Relaxed structures: Ni3Sn2 with Zn on 1 of 12 Ni sites

The cell and atoms relaxed within their starting symmetry. The learned potential PET-MAD chose the sites of any additives.

The crystal (Ni11Sn8Zn), relaxed in r2SCAN:
20
Lattice="5.1677 -0.0055 -0.021 -0.0075 7.1607 -0.0229 -0.033 -0.0262 8.17" pbc="T T T"
Sn 1.231 6.761 0.676
Ni 0.043 1.896 1.008
Ni 2.571 1.876 0.996
Sn 3.933 4.214 1.052
Ni 1.351 4.278 1.084
Sn 3.918 0.814 2.944
Ni 1.317 0.563 3.031
Zn 2.526 5.529 2.989
Ni 5.138 5.422 3.054
Sn 1.233 3.052 3.277
Sn 3.895 3.976 4.914
Ni 3.774 6.47 5.026
Ni 5.129 1.648 5.106
Ni 2.576 1.695 5.087
Sn 1.195 6.523 5.289
Sn 1.273 2.887 7.035
Ni 3.857 2.84 7.104
Ni 2.561 5.235 7.119
Ni 5.1 5.223 7.107
Sn 3.817 0.384 7.345
